Relaxed structures: Pm-3m YMg(100) on P6/mmm LaGa2(10-12)

5 cells of YMg(100) on 2 of LaGa2(10-12), with [02-1] along [1-210]; the film is strained by +1.8% and +0.8% in the plane and −1.4% along its normal. The learned potential PET-MAD placed the film on the substrate, for up to three pairs of terminations. DFT then relaxed up to 6 Å on each side of the interface, with the rest of the substrate held and the rest of the film rigid, and the same atoms of each slab alone.

The interface (28 Ga, 14 La, 20 Mg and 20 Y atoms), relaxed in r2SCAN+rVV10:
82
Lattice="8.5663 0 0 0 8.6544 0 0 0 40.32" pbc="T T F"
La 2.128 3.409 6.792
La 6.411 3.409 6.792
Ga 2.134 0.075 7.399
Ga 6.417 0.075 7.399
Ga 4.274 1.379 7.594
Ga 8.558 1.379 7.594
La 4.277 6.799 8.381
La 8.56 6.799 8.381
Ga 4.275 3.543 8.983
Ga 8.558 3.543 8.983
Ga 2.134 4.65 9.621
Ga 6.417 4.65 9.621
La 2.143 1.39 10.375
La 6.426 1.39 10.375
Ga 2.133 6.812 10.849
Ga 6.417 6.812 10.849
Ga 4.275 7.837 11.538
Ga 8.559 7.837 11.538
La 0 4.59 12.164
La 4.283 4.59 12.164
Ga 0 1.323 12.8
Ga 4.283 1.323 12.8
Ga 2.142 2.383 13.437
Ga 6.425 2.383 13.437
La 2.142 7.789 14.135
La 6.442 7.808 14.138
Ga 6.429 4.518 14.635
Ga 2.138 4.469 14.767
Ga 4.284 5.653 15.219
Ga 0.003 5.578 15.307
La 4.147 2.224 15.995
La 0.063 2.28 16.091
Ga 0.017 7.681 16.63
Ga 4.351 7.782 16.661
Ga 2.132 8.634 17.448
La 6.321 5.5 17.63
Ga 6.582 0.021 17.791
La 2.338 5.414 17.793
Ga 6.338 2.536 17.975
Ga 1.827 1.936 18.975
Ga 4.315 3.087 19.264
Ga 8.416 4.538 19.472
Y 4.187 0.058 19.779
Y 0.361 7.477 19.897
Y 7.511 2.005 20.536
Y 5.583 5.322 20.721
Y 2.267 3.958 20.975
Mg 1.611 1.042 22.205
Mg 3.023 6.726 22.229
Mg 4.807 2.611 22.269
Mg 6.442 8.078 22.321
Mg 8.181 4.726 22.39
Y 7.463 2.036 24.137
Y 0.475 7.261 24.141
Y 5.553 5.434 24.176
Y 3.984 0.307 24.289
Y 2.253 3.757 24.275
Mg 1.376 1.163 26.052
Mg 4.803 2.894 26.052
Mg 8.229 4.625 26.052
Mg 3.09 6.356 26.052
Mg 6.516 8.086 26.052
Y 3.946 0.297 27.927
Y 7.373 2.028 27.927
Y 2.233 3.759 27.927
Y 5.659 5.49 27.927
Y 0.52 7.221 27.927
Mg 1.378 1.163 29.769
Mg 4.805 2.893 29.769
Mg 8.232 4.624 29.769
Mg 3.092 6.355 29.769
Mg 6.518 8.086 29.769
Y 3.947 0.295 31.655
Y 7.373 2.026 31.655
Y 2.233 3.757 31.655
Y 5.66 5.487 31.655
Y 0.52 7.218 31.655
Mg 1.379 1.159 33.56
Mg 4.806 2.89 33.56
Mg 8.232 4.621 33.56
Mg 3.093 6.352 33.56
Mg 6.519 8.083 33.56

The strained slab of Pm-3m YMg(100) alone (20 Mg and 20 Y atoms), relaxed in r2SCAN+rVV10:
40
Lattice="8.5663 0 0 0 8.6544 0 0 0 26.88" pbc="T T F"
Y 3.954 0.318 6.987
Y 7.381 2.047 6.986
Y 2.243 3.779 6.988
Y 5.667 5.511 6.987
Y 0.529 7.241 6.988
Mg 1.384 1.183 8.754
Mg 4.813 2.914 8.753
Mg 8.237 4.643 8.752
Mg 3.098 6.376 8.753
Mg 6.524 8.107 8.753
Y 3.954 0.318 10.594
Y 7.381 2.048 10.595
Y 2.242 3.779 10.594
Y 5.668 5.51 10.594
Y 0.527 7.24 10.594
Mg 1.384 1.183 12.448
Mg 4.811 2.914 12.448
Mg 8.237 4.644 12.448
Mg 3.098 6.375 12.448
Mg 6.524 8.106 12.448
Y 3.954 0.317 14.324
Y 7.381 2.048 14.324
Y 2.241 3.779 14.324
Y 5.667 5.51 14.324
Y 0.528 7.241 14.324
Mg 1.386 1.182 16.166
Mg 4.813 2.913 16.166
Mg 8.239 4.644 16.166
Mg 3.1 6.375 16.166
Mg 6.526 8.106 16.166
Y 3.954 0.315 18.052
Y 7.381 2.046 18.052
Y 2.241 3.776 18.052
Y 5.668 5.507 18.052
Y 0.528 7.238 18.052
Mg 1.387 1.179 19.957
Mg 4.814 2.91 19.957
Mg 8.24 4.641 19.957
Mg 3.1 6.372 19.957
Mg 6.527 8.103 19.957

The interface (28 Ga, 14 La, 20 Mg and 20 Y atoms), relaxed in r2SCAN+rVV10:
82
Lattice="8.5663 0 0 0 8.6544 0 0 0 40.32" pbc="T T F"
Ga 2.138 8.523 6.707
Ga 6.421 8.523 6.707
Ga 4.279 1.042 7.254
Ga 8.562 1.042 7.254
La 4.281 6.599 7.422
La 8.564 6.599 7.422
Ga 4.28 3.385 8.257
Ga 8.563 3.385 8.257
Ga 2.138 4.506 8.851
Ga 6.421 4.506 8.851
La 2.144 1.42 9.457
La 6.427 1.42 9.457
Ga 2.139 6.849 9.742
Ga 6.422 6.849 9.742
Ga 4.28 7.809 10.605
Ga 8.563 7.809 10.605
La 0.004 4.635 11.298
La 4.287 4.635 11.298
Ga 0 1.323 11.878
Ga 4.283 1.323 11.878
Ga 2.142 2.383 12.514
Ga 6.425 2.383 12.514
La 2.142 7.77 13.151
La 6.425 7.77 13.151
Ga 2.14 4.491 13.817
Ga 6.423 4.483 13.843
Ga 4.294 5.541 14.483
Ga 8.552 5.535 14.482
La 4.293 2.324 15.086
La 8.546 2.31 15.08
Ga 8.56 7.661 15.709
Ga 4.308 7.641 15.762
Ga 2.154 0.134 16.197
Ga 6.447 0.069 16.404
La 2.11 5.496 16.967
La 6.443 5.494 17.155
Ga 2.1 2.341 17.459
Ga 6.451 2.164 17.738
Ga 4.221 3.492 18.32
Ga 0.002 3.411 18.489
La 0.321 0.072 18.692
La 4.137 0.219 18.711
Y 3.871 5.973 20.358
Y 2.296 2.474 20.476
Y 6.088 3.191 20.52
Y 0.357 5.373 20.666
Y 6.772 8.277 20.769
Mg 1.47 8.023 22.122
Mg 4.455 0.774 22.4
Mg 8.353 2.399 22.524
Mg 6.281 5.783 22.626
Mg 3.123 4.207 22.808
Y 5.676 3.189 24.343
Y 0.451 5.141 24.293
Y 7.311 8.49 24.294
Y 3.831 6.881 24.377
Y 2.154 1.617 24.522
Mg 4.739 0.74 26.203
Mg 8.165 2.47 26.203
Mg 3.026 4.201 26.203
Mg 6.452 5.932 26.203
Mg 1.312 7.663 26.203
Y 2.169 1.605 28.079
Y 5.596 3.336 28.079
Y 0.456 5.067 28.079
Y 3.882 6.798 28.079
Y 7.309 8.528 28.079
Mg 4.741 0.739 29.921
Mg 8.168 2.47 29.921
Mg 3.028 4.201 29.921
Mg 6.454 5.932 29.921
Mg 1.315 7.663 29.921
Y 2.169 1.602 31.807
Y 5.596 3.333 31.807
Y 0.456 5.064 31.807
Y 3.883 6.795 31.807
Y 7.309 8.526 31.807
Mg 4.742 0.736 33.712
Mg 8.168 2.467 33.712
Mg 3.029 4.198 33.712
Mg 6.455 5.928 33.712
Mg 1.315 7.659 33.712

The interface (28 Ga, 14 La, 20 Mg and 20 Y atoms), relaxed in r2SCAN+rVV10:
82
Lattice="8.5663 0 0 0 8.6544 0 0 0 40.32" pbc="T T F"
La 2.128 3.409 7.035
La 6.411 3.409 7.035
Ga 2.134 0.075 7.642
Ga 6.417 0.075 7.642
Ga 4.274 1.379 7.836
Ga 8.558 1.379 7.836
La 4.277 6.799 8.623
La 8.56 6.799 8.623
Ga 4.275 3.543 9.225
Ga 8.558 3.543 9.225
Ga 2.134 4.65 9.864
Ga 6.417 4.65 9.864
La 2.143 1.39 10.618
La 6.426 1.39 10.618
Ga 2.133 6.812 11.091
Ga 6.417 6.812 11.091
Ga 4.275 7.837 11.781
Ga 8.559 7.837 11.781
La 0 4.59 12.406
La 4.283 4.59 12.406
Ga 0 1.323 13.043
Ga 4.283 1.323 13.043
Ga 2.142 2.383 13.68
Ga 6.425 2.383 13.68
La 2.14 7.753 14.345
La 6.427 7.768 14.357
Ga 2.15 4.511 14.979
Ga 6.426 4.41 15.092
Ga 4.299 5.598 15.566
Ga 8.562 5.583 15.553
La 0.145 2.252 16.196
La 4.14 2.255 16.222
Ga 4.303 7.745 16.829
Ga 8.543 7.7 16.848
Ga 2.117 0.054 17.545
Ga 6.434 0.135 17.719
Ga 6.442 2.623 17.964
La 2.169 5.466 18.063
La 6.441 5.566 18.139
Ga 2.074 2.142 18.948
Ga 4.354 3.288 19.337
Ga 8.492 3.454 19.348
Mg 0.017 7.911 19.745
Mg 3.917 0.004 19.793
Mg 6.634 1.826 20.482
Mg 4.635 5.595 20.808
Mg 1.934 4.085 20.948
Y 7.654 4.783 22.072
Y 0.804 1.365 22.236
Y 4.231 2.712 22.33
Y 2.333 6.852 22.343
Y 6.011 8.062 22.358
Mg 1.653 3.953 24.036
Mg 4.994 5.523 24.037
Mg 6.815 2.155 24.108
Mg 8.479 7.345 24.247
Mg 3.369 0.412 24.263
Y 0.787 1.28 25.978
Y 4.214 3.01 25.978
Y 7.64 4.741 25.978
Y 2.501 6.472 25.978
Y 5.927 8.203 25.978
Mg 3.357 0.414 27.853
Mg 6.784 2.145 27.853
Mg 1.644 3.876 27.853
Mg 5.07 5.607 27.853
Mg 8.497 7.338 27.853
Y 0.785 1.28 29.72
Y 4.212 3.011 29.72
Y 7.638 4.742 29.72
Y 2.498 6.473 29.72
Y 5.925 8.204 29.72
Mg 3.359 0.416 31.586
Mg 6.786 2.147 31.586
Mg 1.646 3.878 31.586
Mg 5.073 5.609 31.586
Mg 8.499 7.34 31.586
Y 0.788 1.278 33.377
Y 4.215 3.008 33.377
Y 7.641 4.739 33.377
Y 2.501 6.47 33.377
Y 5.928 8.201 33.377

The strained slab of Pm-3m YMg(100) alone (20 Mg and 20 Y atoms), relaxed in r2SCAN+rVV10:
40
Lattice="8.5663 0 0 0 8.6544 0 0 0 26.88" pbc="T T F"
Mg 3.365 0.406 6.891
Mg 6.791 2.137 6.891
Mg 1.651 3.868 6.891
Mg 5.078 5.599 6.891
Mg 8.504 7.33 6.891
Y 0.794 1.272 8.855
Y 4.221 3.003 8.855
Y 7.647 4.734 8.855
Y 2.508 6.465 8.855
Y 5.934 8.196 8.855
Mg 3.364 0.407 10.722
Mg 6.79 2.138 10.722
Mg 1.651 3.869 10.722
Mg 5.077 5.6 10.722
Mg 8.504 7.33 10.722
Y 0.793 1.273 12.557
Y 4.22 3.004 12.557
Y 7.646 4.735 12.557
Y 2.507 6.465 12.557
Y 5.933 8.196 12.557
Mg 3.363 0.407 14.433
Mg 6.79 2.138 14.433
Mg 1.65 3.869 14.433
Mg 5.076 5.6 14.433
Mg 8.503 7.331 14.433
Y 0.791 1.273 16.299
Y 4.218 3.004 16.299
Y 7.644 4.735 16.299
Y 2.504 6.466 16.299
Y 5.931 8.197 16.299
Mg 3.365 0.409 18.166
Mg 6.792 2.14 18.166
Mg 1.652 3.871 18.166
Mg 5.079 5.602 18.166
Mg 8.505 7.333 18.166
Y 0.794 1.271 19.956
Y 4.221 3.002 19.956
Y 7.647 4.732 19.956
Y 2.507 6.463 19.956
Y 5.934 8.194 19.956
